Relaxed structures from a DFT study of EtNH2 adsorbed on hydroxylated α-Al2O3(0001), with 15.3 bridging OH per nm²

They can include metastable forms and reference structures, such as a clean host or a free molecule. Learned potentials proposed many of the starting structures, and made any amorphous part.

The free adsorbate (C2H7N), relaxed in r2SCAN+rVV10:
10
C2H7N
C -1.145 0.03 -0.088
C 0.266 -0.459 0.178
N 1.199 0.669 0.171
H -1.214 0.494 -1.076
H -1.858 -0.794 -0.058
H -1.436 0.775 0.653
H 0.313 -0.92 1.168
H 0.522 -1.244 -0.55
H 1.21 1.1 -0.746
H 2.144 0.349 0.348

A slab (Al49C2H28NO84), relaxed in r2SCAN+rVV10 with the first 35 atoms held:
164
Lattice="12.5758 0 0 -6.2879 10.891 0 0 0 28" pbc="T T F"
Al 0.001 0 5
Al 8.085 1.556 5
Al 3.594 3.112 5
Al -0.897 4.668 5
Al 7.187 6.224 5
Al 2.696 7.78 5
Al -1.796 9.335 5
O 11.002 0.59 5.137
O 1.299 1.069 5.137
O 3.871 1.453 5.137
O 6.511 2.146 5.137
O 9.383 2.625 5.137
O -0.621 3.009 5.137
O 2.019 3.702 5.137
O 4.892 4.181 5.137
O 7.464 4.565 5.137
O -2.472 5.258 5.137
O 0.401 5.737 5.137
O 2.972 6.121 5.137
O 5.612 6.814 5.137
O -4.091 7.293 5.137
O -1.519 7.677 5.137
O 1.121 8.369 5.137
O 3.994 8.848 5.137
O 6.565 9.233 5.137
O -3.37 9.925 5.137
O -0.498 10.404 5.137
O 2.074 10.789 5.137
Al 5.391 1.038 6.002
Al 0.899 2.594 6.002
Al 8.984 4.149 6.002
Al 4.492 5.705 6.002
Al 0.001 7.261 6.002
Al -4.49 8.817 6.002
Al 3.594 10.373 6.002
Al 2.695 0.52 6.281
Al 10.78 2.075 6.28
Al 6.288 3.631 6.282
Al 1.798 5.186 6.281
Al -2.694 6.742 6.28
Al 5.391 8.299 6.281
Al 0.899 9.854 6.28
O 4.275 0.066 7.282
O 6.788 0.56 7.278
O 9.597 0.933 7.278
O -0.217 1.622 7.279
O 2.298 2.115 7.278
O 5.105 2.489 7.281
O 7.868 3.178 7.281
O 10.381 3.671 7.278
O 0.615 4.045 7.278
O 3.378 4.733 7.281
O 5.891 5.226 7.279
O 8.699 5.601 7.279
O -1.114 6.289 7.28
O 1.4 6.782 7.279
O 4.209 7.156 7.279
O 6.971 7.844 7.28
O -3.092 8.338 7.278
O -0.283 8.712 7.278
O 2.479 9.4 7.28
O 4.992 9.894 7.277
O -4.774 10.267 7.279
Al -1.795 9.334 8.147
Al 0.001 0 8.152
Al 8.085 1.554 8.15
Al 3.593 3.11 8.155
Al -0.896 4.666 8.15
Al 7.187 6.223 8.151
Al 2.698 7.778 8.151
Al 5.384 1.04 8.613
Al 0.896 2.593 8.612
Al 8.98 4.15 8.611
Al 4.49 5.704 8.613
Al 0 7.261 8.61
Al -4.494 8.82 8.612
Al 3.592 10.374 8.61
O 8.361 0.121 9.462
O 11.185 0.477 9.466
O 1.109 0.962 9.459
O 3.866 1.674 9.47
O 6.693 2.034 9.47
O 9.196 2.521 9.466
O -0.623 3.234 9.462
O 2.204 3.591 9.466
O 4.705 4.075 9.47
O 7.463 4.79 9.465
O -2.289 5.147 9.468
O 0.214 5.633 9.466
O 2.971 6.343 9.465
O 5.796 6.701 9.47
O 8.299 7.19 9.466
O -1.518 7.9 9.461
O 1.306 8.256 9.467
O 3.807 8.743 9.466
O 6.561 9.454 9.461
O -3.186 9.811 9.473
O -0.681 10.299 9.463
Al 2.684 0.513 10.399
Al 10.781 2.072 10.384
Al 6.29 3.631 10.388
Al 1.798 5.183 10.387
Al -2.693 6.742 10.381
Al 5.39 8.299 10.386
Al 0.905 9.853 10.382
Al 12.557 0.02 10.725
Al 8.063 1.578 10.722
Al 3.571 3.126 10.729
Al -0.922 4.687 10.721
Al 7.165 6.247 10.723
Al 2.674 7.798 10.722
Al -1.809 9.353 10.713
O 6.942 0.441 11.612
H 4.836 0.616 11.628
O 9.604 1.099 11.566
O -0.428 1.546 11.621
O 2.427 2.003 11.589
H 0.33 2.155 11.641
O 5.115 2.654 11.57
O 7.663 3.099 11.63
O -2.047 3.557 11.609
O 0.618 4.215 11.57
O 3.17 4.65 11.633
O 6.043 5.113 11.614
O 8.708 5.774 11.569
O -1.319 6.212 11.628
O 1.55 6.666 11.612
H -0.56 6.82 11.643
O 4.215 7.322 11.57
O 6.767 7.772 11.627
O -2.927 8.226 11.62
H 7.508 8.402 11.632
O -0.27 8.876 11.565
O 2.275 9.321 11.627
O 5.139 9.779 11.61
H 3.031 9.932 11.647
O -4.775 10.45 11.577
O -2.196 10.879 11.621
H 8.419 3.71 11.65
H 3.924 5.264 11.653
H 7.351 0.151 12.43
H -1.646 3.265 12.431
H 6.446 4.823 12.435
H 1.953 6.377 12.434
H -2.493 7.897 12.412
H 5.541 9.507 12.439
H 9.779 1.354 12.471
H 2.655 1.739 12.483
H 5.278 2.913 12.477
H 0.779 4.482 12.474
H 8.875 6.039 12.474
H 4.381 7.594 12.472
H -0.089 9.135 12.467
H -4.633 10.714 12.502
H -2.878 10.62 13.466
H -4.367 8.756 13.81
N -3.626 10.66 14.164
H -1.949 8.463 14.462
C -3.936 9.313 14.647
H 2.984 0.35 14.931
C -2.742 8.55 15.21
H -4.718 9.393 15.408
H -3.022 7.54 15.523
H -2.318 9.065 16.076

A slab (Al49C2H28NO84), relaxed in r2SCAN+rVV10 with the first 35 atoms held:
164
Lattice="12.5758 0 0 -6.2879 10.891 0 0 0 28" pbc="T T F"
Al 0.001 0 5
Al 8.085 1.556 5
Al 3.594 3.112 5
Al -0.897 4.668 5
Al 7.187 6.224 5
Al 2.696 7.78 5
Al -1.796 9.335 5
O 11.002 0.59 5.137
O 1.299 1.069 5.137
O 3.871 1.453 5.137
O 6.511 2.146 5.137
O 9.383 2.625 5.137
O -0.621 3.009 5.137
O 2.019 3.702 5.137
O 4.892 4.181 5.137
O 7.464 4.565 5.137
O -2.472 5.258 5.137
O 0.401 5.737 5.137
O 2.972 6.121 5.137
O 5.612 6.814 5.137
O -4.091 7.293 5.137
O -1.519 7.677 5.137
O 1.121 8.369 5.137
O 3.994 8.848 5.137
O 6.565 9.233 5.137
O -3.37 9.925 5.137
O -0.498 10.404 5.137
O 2.074 10.789 5.137
Al 5.391 1.038 6.002
Al 0.899 2.594 6.002
Al 8.984 4.149 6.002
Al 4.492 5.705 6.002
Al 0.001 7.261 6.002
Al -4.49 8.817 6.002
Al 3.594 10.373 6.002
Al 2.696 0.519 6.281
Al 10.78 2.075 6.28
Al 6.288 3.631 6.281
Al 1.797 5.187 6.28
Al -2.695 6.742 6.282
Al 5.391 8.298 6.281
Al 0.899 9.854 6.28
O 4.276 0.065 7.281
O 6.789 0.559 7.279
O 9.598 0.933 7.279
O -0.216 1.621 7.28
O 2.297 2.115 7.277
O 5.107 2.488 7.278
O 7.868 3.177 7.282
O 10.381 3.671 7.278
O 0.614 4.045 7.278
O 3.376 4.734 7.278
O 5.891 5.227 7.277
O 8.699 5.6 7.281
O -1.115 6.289 7.281
O 1.398 6.783 7.278
O 4.208 7.157 7.279
O 6.971 7.845 7.281
O -3.092 8.338 7.279
O -0.283 8.713 7.28
O 2.479 9.401 7.28
O 4.993 9.894 7.278
O -4.774 10.268 7.279
Al 8.086 1.555 8.149
Al 3.595 3.112 8.151
Al -0.898 4.666 8.15
Al 7.186 6.222 8.155
Al 2.697 7.778 8.15
Al -1.795 9.334 8.151
Al -6.285 10.889 8.15
Al 5.387 1.04 8.611
Al 0.897 2.594 8.61
Al 8.978 4.151 8.613
Al 4.49 5.705 8.611
Al -0.003 7.262 8.611
Al -4.493 8.815 8.613
Al 3.593 10.372 8.61
O 8.362 0.12 9.463
O 11.188 0.477 9.467
O 1.112 0.964 9.465
O 3.867 1.674 9.461
O 6.695 2.031 9.473
O 9.2 2.519 9.464
O -0.622 3.233 9.462
O 2.201 3.588 9.466
O 4.701 4.074 9.455
O 7.459 4.785 9.469
O -2.289 5.145 9.47
O 0.213 5.633 9.466
O 2.97 6.346 9.462
O 5.797 6.703 9.466
O 8.298 7.187 9.47
O -1.52 7.902 9.465
O 1.304 8.258 9.468
O 3.807 8.744 9.466
O 6.565 9.455 9.465
O -3.186 9.813 9.47
O -0.683 10.302 9.468
Al 2.695 0.519 10.384
Al 10.785 2.074 10.382
Al 6.277 3.625 10.396
Al 1.798 5.184 10.384
Al -2.694 6.742 10.388
Al 5.392 8.294 10.386
Al 0.9 9.854 10.382
Al 12.555 0.018 10.721
Al 8.07 1.575 10.717
Al 3.574 3.131 10.722
Al -0.92 4.689 10.722
Al 7.163 6.236 10.731
Al 2.672 7.798 10.721
Al -1.817 9.359 10.723
O 6.956 0.445 11.627
H 4.814 0.622 11.632
O 9.612 1.095 11.563
O -0.419 1.541 11.628
O 2.445 1.997 11.61
H 0.336 2.153 11.648
O 5.105 2.674 11.574
O 7.681 3.097 11.626
O -2.04 3.553 11.613
H 8.423 3.726 11.633
O 0.621 4.21 11.567
O 3.166 4.656 11.623
O 6.019 5.114 11.587
H 3.925 5.264 11.641
O 8.709 5.765 11.57
O -1.32 6.21 11.63
O 1.547 6.668 11.61
H -0.564 6.822 11.65
O 4.212 7.326 11.569
O 6.763 7.761 11.633
O -2.939 8.225 11.614
O -0.275 8.885 11.57
O 2.276 9.322 11.628
O 5.144 9.777 11.612
H 3.035 9.93 11.642
O -4.767 10.434 11.57
O -2.216 10.884 11.628
H 7.518 8.375 11.653
H 7.4 0.118 12.415
H 2.857 1.71 12.429
H -1.628 3.26 12.429
H 1.951 6.375 12.431
H -2.536 7.933 12.435
H 5.55 9.486 12.432
H 9.795 1.35 12.467
H 5.256 2.995 12.48
H 0.794 4.47 12.471
H 6.237 4.837 12.48
H 8.871 6.022 12.477
H 4.374 7.593 12.473
H -0.111 9.153 12.473
H -4.604 10.711 12.471
H 6.976 2.85 13.606
H 5.451 1.113 13.761
N 6.139 3.024 14.16
H 3.526 2.57 14.427
C 5.522 1.778 14.625
H 6.381 3.621 14.942
C 4.133 2.052 15.174
H 6.126 1.259 15.384
H 3.632 1.124 15.458
H 4.177 2.694 16.058

A slab (Al49C2H28NO84), relaxed in r2SCAN+rVV10 with the first 35 atoms held:
164
Lattice="12.5758 0 0 -6.2879 10.891 0 0 0 28" pbc="T T F"
Al 0.001 0 5
Al 8.085 1.556 5
Al 3.594 3.112 5
Al -0.897 4.668 5
Al 7.187 6.224 5
Al 2.696 7.78 5
Al -1.796 9.335 5
O 11.002 0.59 5.137
O 1.299 1.069 5.137
O 3.871 1.453 5.137
O 6.511 2.146 5.137
O 9.383 2.625 5.137
O -0.621 3.009 5.137
O 2.019 3.702 5.137
O 4.892 4.181 5.137
O 7.464 4.565 5.137
O -2.472 5.258 5.137
O 0.401 5.737 5.137
O 2.972 6.121 5.137
O 5.612 6.814 5.137
O -4.091 7.293 5.137
O -1.519 7.677 5.137
O 1.121 8.369 5.137
O 3.994 8.848 5.137
O 6.565 9.233 5.137
O -3.37 9.925 5.137
O -0.498 10.404 5.137
O 2.074 10.789 5.137
Al 5.391 1.038 6.002
Al 0.899 2.594 6.002
Al 8.984 4.149 6.002
Al 4.492 5.705 6.002
Al 0.001 7.261 6.002
Al -4.49 8.817 6.002
Al 3.594 10.373 6.002
Al 2.695 0.52 6.281
Al 10.78 2.075 6.28
Al 6.288 3.631 6.282
Al 1.798 5.186 6.281
Al -2.694 6.742 6.281
Al 5.391 8.299 6.281
Al 0.899 9.854 6.28
O 4.275 0.065 7.282
O 6.788 0.559 7.278
O 9.597 0.933 7.278
O -0.217 1.622 7.278
O 2.298 2.116 7.277
O 5.106 2.489 7.281
O 7.868 3.178 7.281
O 10.381 3.671 7.278
O 0.615 4.045 7.278
O 3.378 4.733 7.281
O 5.891 5.226 7.279
O 8.7 5.601 7.28
O -1.114 6.289 7.281
O 1.4 6.782 7.278
O 4.209 7.156 7.279
O 6.971 7.844 7.28
O -3.092 8.338 7.279
O -0.283 8.712 7.279
O 2.479 9.4 7.28
O 4.992 9.895 7.277
O -4.774 10.267 7.278
Al -1.795 9.334 8.149
Al 0.002 0 8.151
Al 8.085 1.554 8.15
Al 3.593 3.11 8.155
Al -0.896 4.666 8.15
Al 7.187 6.222 8.151
Al 2.698 7.778 8.15
Al 5.385 1.039 8.613
Al 0.896 2.594 8.611
Al 8.98 4.15 8.611
Al 4.49 5.704 8.613
Al 0 7.261 8.61
Al -4.494 8.82 8.611
Al 3.592 10.374 8.61
O 8.361 0.121 9.462
O 11.184 0.477 9.466
O 1.108 0.963 9.455
O 3.866 1.673 9.47
O 6.694 2.034 9.47
O 9.196 2.521 9.466
O -0.623 3.234 9.462
O 2.204 3.591 9.466
O 4.705 4.075 9.47
O 7.463 4.79 9.465
O -2.289 5.146 9.468
O 0.214 5.632 9.466
O 2.972 6.343 9.465
O 5.797 6.701 9.47
O 8.3 7.191 9.468
O -1.519 7.9 9.463
O 1.306 8.256 9.467
O 3.806 8.743 9.465
O 6.562 9.453 9.461
O -3.186 9.81 9.474
O -0.681 10.299 9.464
Al 2.684 0.513 10.397
Al 10.781 2.072 10.384
Al 6.289 3.631 10.388
Al 1.799 5.182 10.386
Al -2.693 6.742 10.382
Al 5.389 8.298 10.384
Al 0.904 9.853 10.382
Al 12.557 0.019 10.723
Al 8.063 1.577 10.722
Al 3.57 3.124 10.731
Al -0.921 4.686 10.721
Al 7.165 6.247 10.723
Al 2.674 7.797 10.721
Al -1.811 9.355 10.717
O 6.943 0.441 11.613
H 4.83 0.614 11.633
O 9.604 1.099 11.567
O -0.428 1.544 11.623
O 2.426 2.002 11.588
H 0.332 2.152 11.642
O 5.116 2.653 11.57
O 7.663 3.099 11.63
O -2.047 3.556 11.61
O 0.619 4.214 11.569
O 3.17 4.65 11.633
O 6.043 5.113 11.614
O 8.708 5.774 11.57
O -1.318 6.211 11.628
O 1.551 6.665 11.612
H -0.558 6.818 11.641
O 4.215 7.322 11.57
O 6.767 7.772 11.628
O -2.924 8.224 11.627
H 7.508 8.402 11.632
O -0.269 8.875 11.563
O 2.275 9.32 11.628
O 5.14 9.777 11.61
H 3.031 9.932 11.648
O -4.776 10.453 11.574
O -2.2 10.877 11.627
H 8.419 3.71 11.65
H 3.925 5.263 11.653
H 7.355 0.149 12.429
H -1.643 3.264 12.431
H 6.447 4.821 12.435
H 1.956 6.375 12.433
H -2.48 7.897 12.414
H 5.552 9.49 12.429
H 9.777 1.358 12.471
H 2.646 1.726 12.48
H 5.278 2.911 12.477
H 0.781 4.481 12.473
H 8.872 6.042 12.473
H 4.379 7.599 12.471
H -0.087 9.13 12.467
H -4.625 10.77 12.482
H -2.903 10.625 13.601
H -4.419 8.878 13.755
N -3.738 10.79 14.161
H 6.229 10.312 14.455
C -4.342 9.536 14.624
H 2.792 0.493 14.945
C 6.85 9.796 15.191
H -3.725 9.016 15.371
H 6.36 8.863 15.476
H -5.676 10.433 16.078

A slab (Al49C2H28NO84), relaxed in r2SCAN+rVV10 with the first 35 atoms held:
164
Lattice="12.5758 0 0 -6.2879 10.891 0 0 0 28" pbc="T T F"
Al 0.001 0 5
Al 8.085 1.556 5
Al 3.594 3.112 5
Al -0.897 4.668 5
Al 7.187 6.224 5
Al 2.696 7.78 5
Al -1.796 9.335 5
O 11.002 0.59 5.137
O 1.299 1.069 5.137
O 3.871 1.453 5.137
O 6.511 2.146 5.137
O 9.383 2.625 5.137
O -0.621 3.009 5.137
O 2.019 3.702 5.137
O 4.892 4.181 5.137
O 7.464 4.565 5.137
O -2.472 5.258 5.137
O 0.401 5.737 5.137
O 2.972 6.121 5.137
O 5.612 6.814 5.137
O -4.091 7.293 5.137
O -1.519 7.677 5.137
O 1.121 8.369 5.137
O 3.994 8.848 5.137
O 6.565 9.233 5.137
O -3.37 9.925 5.137
O -0.498 10.404 5.137
O 2.074 10.789 5.137
Al 5.391 1.038 6.002
Al 0.899 2.594 6.002
Al 8.984 4.149 6.002
Al 4.492 5.705 6.002
Al 0.001 7.261 6.002
Al -4.49 8.817 6.002
Al 3.594 10.373 6.002
Al 2.695 0.52 6.281
Al 10.78 2.075 6.28
Al 6.288 3.631 6.282
Al 1.798 5.186 6.281
Al -2.694 6.742 6.281
Al 5.391 8.299 6.281
Al 0.899 9.854 6.28
O 4.275 0.065 7.282
O 6.788 0.559 7.278
O 9.597 0.933 7.278
O -0.218 1.622 7.278
O 2.298 2.116 7.277
O 5.106 2.489 7.281
O 7.868 3.178 7.281
O 10.381 3.671 7.278
O 0.615 4.045 7.278
O 3.378 4.733 7.281
O 5.891 5.226 7.279
O 8.699 5.601 7.28
O -1.114 6.289 7.281
O 1.4 6.782 7.278
O 4.209 7.156 7.279
O 6.971 7.844 7.28
O -3.092 8.338 7.279
O -0.283 8.712 7.279
O 2.479 9.4 7.28
O 4.992 9.895 7.277
O -4.774 10.267 7.278
Al -1.795 9.334 8.149
Al 0.002 0 8.151
Al 8.085 1.554 8.15
Al 3.593 3.11 8.155
Al -0.896 4.666 8.15
Al 7.187 6.222 8.151
Al 2.697 7.778 8.15
Al 5.385 1.039 8.613
Al 0.896 2.594 8.611
Al 8.98 4.15 8.611
Al 4.489 5.704 8.613
Al 0 7.261 8.61
Al -4.494 8.82 8.611
Al 3.592 10.374 8.61
O 8.361 0.121 9.462
O 11.184 0.477 9.466
O 1.108 0.963 9.454
O 3.866 1.673 9.469
O 6.694 2.033 9.47
O 9.196 2.521 9.466
O -0.623 3.234 9.462
O 2.204 3.591 9.466
O 4.705 4.075 9.47
O 7.463 4.79 9.465
O -2.289 5.146 9.468
O 0.214 5.632 9.466
O 2.972 6.343 9.465
O 5.796 6.701 9.47
O 8.3 7.19 9.468
O -1.519 7.9 9.463
O 1.306 8.256 9.467
O 3.806 8.743 9.465
O 6.561 9.453 9.461
O -3.186 9.81 9.473
O -0.682 10.299 9.464
Al 2.684 0.513 10.396
Al 10.781 2.072 10.384
Al 6.289 3.631 10.388
Al 1.799 5.182 10.386
Al -2.693 6.742 10.382
Al 5.389 8.298 10.384
Al 0.904 9.853 10.382
Al 12.556 0.019 10.722
Al 8.063 1.577 10.722
Al 3.57 3.124 10.731
Al -0.921 4.686 10.721
Al 7.165 6.247 10.723
Al 2.674 7.797 10.721
Al -1.811 9.355 10.717
O 6.943 0.441 11.613
H 4.829 0.614 11.633
O 9.604 1.099 11.567
O -0.427 1.544 11.623
O 2.426 2.002 11.587
H 0.332 2.152 11.64
O 5.116 2.653 11.57
O 7.663 3.098 11.63
O -2.046 3.556 11.61
H 8.419 3.71 11.65
O 0.619 4.214 11.569
O 3.17 4.649 11.633
O 6.043 5.113 11.614
O 8.708 5.773 11.569
O -1.318 6.211 11.628
O 1.551 6.665 11.612
H -0.559 6.818 11.642
O 4.215 7.322 11.57
O 6.767 7.772 11.628
O -2.925 8.224 11.627
H 7.509 8.401 11.632
O -0.269 8.875 11.564
O 2.275 9.32 11.628
O 5.141 9.777 11.611
H 3.031 9.932 11.648
O -4.776 10.454 11.573
O -2.201 10.876 11.627
H 3.925 5.263 11.653
H 7.355 0.149 12.429
H -1.641 3.263 12.43
H 6.446 4.821 12.435
H 1.956 6.374 12.433
H -2.483 7.898 12.415
H 5.554 9.489 12.429
H 9.777 1.359 12.471
H 2.641 1.724 12.481
H 5.278 2.909 12.477
H 0.781 4.481 12.473
H 8.872 6.04 12.473
H 4.378 7.6 12.47
H -0.088 9.131 12.467
H -4.626 10.779 12.478
H -2.91 10.633 13.609
H -4.444 8.907 13.761
N -3.749 10.815 14.159
H 6.21 10.377 14.406
C -4.377 9.574 14.623
H 2.782 0.519 14.942
C 6.807 9.857 15.159
H 6.299 8.933 15.441
H -3.781 9.054 15.388
H -5.728 10.5 16.043

The free adsorbate (C2H7N), relaxed in r2SCAN+rVV10:
10
C2H7N
C 0.546 -0.811 0.444
C -0.642 -0.047 -0.131
N -0.354 1.308 -0.595
H 0.97 -0.282 1.301
H 0.257 -1.811 0.775
H 1.335 -0.92 -0.304
H -1.065 -0.604 -0.971
H -1.435 0.023 0.619
H 0.367 1.285 -1.307
H 0.022 1.86 0.168
